Relaxed structures: Im-3m W(110) on Fm-3m Co2MnAl(110)

6 cells of W(110) on 2 of Co2MnAl(110), with [1-1-1] along [001]; the film is strained by +3.2% and +3.2% in the plane and −2.3% along its normal. The learned potential PET-MAD placed the film on the substrate, for up to three pairs of terminations. DFT then relaxed up to 6 Å on each side of the interface, with the rest of the substrate held and the rest of the film rigid, and the same atoms of each slab alone.

The interface (Al12Co24Mn12W36), relaxed in r2SCAN+rVV10:
84
Lattice="0 5.6456 0 -7.984 0 0 0 0 36" pbc="T T F"
Al -5.988 0 6.516
Al -1.996 0 6.516
Co -3.992 1.411 6.516
Co 0 1.411 6.516
Mn -5.988 2.823 6.516
Mn -1.996 2.823 6.516
Co -3.992 4.234 6.516
Co 0 4.234 6.516
Mn -3.992 0 8.512
Mn 0 0 8.512
Co -5.988 1.411 8.512
Co -1.996 1.411 8.512
Al -3.992 2.823 8.512
Al 0 2.823 8.512
Co -5.988 4.234 8.512
Co -1.996 4.234 8.512
Al -5.988 0 10.508
Al -1.996 0 10.508
Co -3.992 1.411 10.508
Co 0 1.411 10.508
Mn -5.988 2.823 10.508
Mn -1.996 2.823 10.508
Co -3.992 4.234 10.508
Co 0 4.234 10.508
Mn -3.992 0 12.497
Mn 0 0 12.498
Co -5.987 1.41 12.51
Co -1.997 1.4 12.509
Al -3.992 2.823 12.503
Al 0 2.823 12.501
Co -5.987 4.245 12.509
Co -1.996 4.236 12.51
Al -5.993 0.022 14.518
Co -3.99 1.401 14.508
Co -0.004 1.399 14.499
Mn -5.992 2.84 14.503
Mn -1.992 2.805 14.503
Co -7.981 4.245 14.499
Co -3.995 4.245 14.509
Al -1.992 5.624 14.518
Al -3.992 2.824 16.416
Al 0 2.822 16.422
Mn -3.993 0.001 16.476
Mn 0 5.645 16.495
Co -1.985 1.343 16.613
Co -5.992 1.478 16.613
Co -1.991 4.168 16.613
Co -6 4.301 16.613
W -5.398 0.369 18.722
W -2.621 2.423 18.728
W -5.376 3.212 18.727
W -2.6 5.267 18.722
W -7.98 1.409 18.756
W -0.017 4.229 18.757
W -1.34 0.479 20.91
W -3.997 1.402 20.886
W -6.652 2.334 20.91
W -1.345 3.302 20.91
W -4.001 4.234 20.886
W -6.657 5.157 20.909
W -5.328 0.465 23.08
W -0.007 1.407 23.084
W -2.671 2.348 23.078
W -5.327 3.288 23.078
W -0.007 4.229 23.084
W -2.67 5.17 23.08
W -1.338 0.466 25.257
W -3.999 1.406 25.257
W -6.66 2.347 25.257
W -1.338 3.288 25.257
W -3.999 4.229 25.257
W -6.66 5.17 25.257
W -5.326 0.466 27.442
W -0.003 1.407 27.442
W -2.665 2.348 27.442
W -5.326 3.289 27.442
W -0.003 4.229 27.442
W -2.665 5.17 27.442
W -1.331 0.465 29.53
W -3.992 1.406 29.53
W -6.654 2.347 29.53
W -1.331 3.288 29.53
W -3.992 4.229 29.53
W -6.654 5.17 29.53

The strained slab of Im-3m W(110) alone (W36), relaxed in r2SCAN+rVV10:
36
Lattice="0 5.6456 0 -7.984 0 0 0 0 24" pbc="T T F"
W -5.334 0.466 6.638
W -0.011 1.406 6.638
W -2.672 2.347 6.638
W -5.334 3.288 6.638
W -0.011 4.229 6.638
W -2.672 5.17 6.638
W -1.342 0.465 8.716
W -4.003 1.406 8.716
W -6.664 2.347 8.716
W -1.342 3.287 8.716
W -4.003 4.228 8.716
W -6.664 5.169 8.716
W -5.334 0.465 10.923
W -0.011 1.406 10.923
W -2.673 2.347 10.923
W -5.334 3.288 10.923
W -0.011 4.229 10.923
W -2.673 5.17 10.923
W -1.343 0.465 13.092
W -4.004 1.406 13.092
W -6.665 2.347 13.092
W -1.343 3.288 13.092
W -4.004 4.229 13.092
W -6.665 5.17 13.092
W -5.331 0.465 15.277
W -0.008 1.406 15.277
W -2.67 2.347 15.277
W -5.331 3.288 15.277
W -0.008 4.229 15.277
W -2.67 5.17 15.277
W -1.336 0.464 17.365
W -3.997 1.405 17.365
W -6.659 2.346 17.365
W -1.336 3.287 17.365
W -3.997 4.228 17.365
W -6.659 5.169 17.365
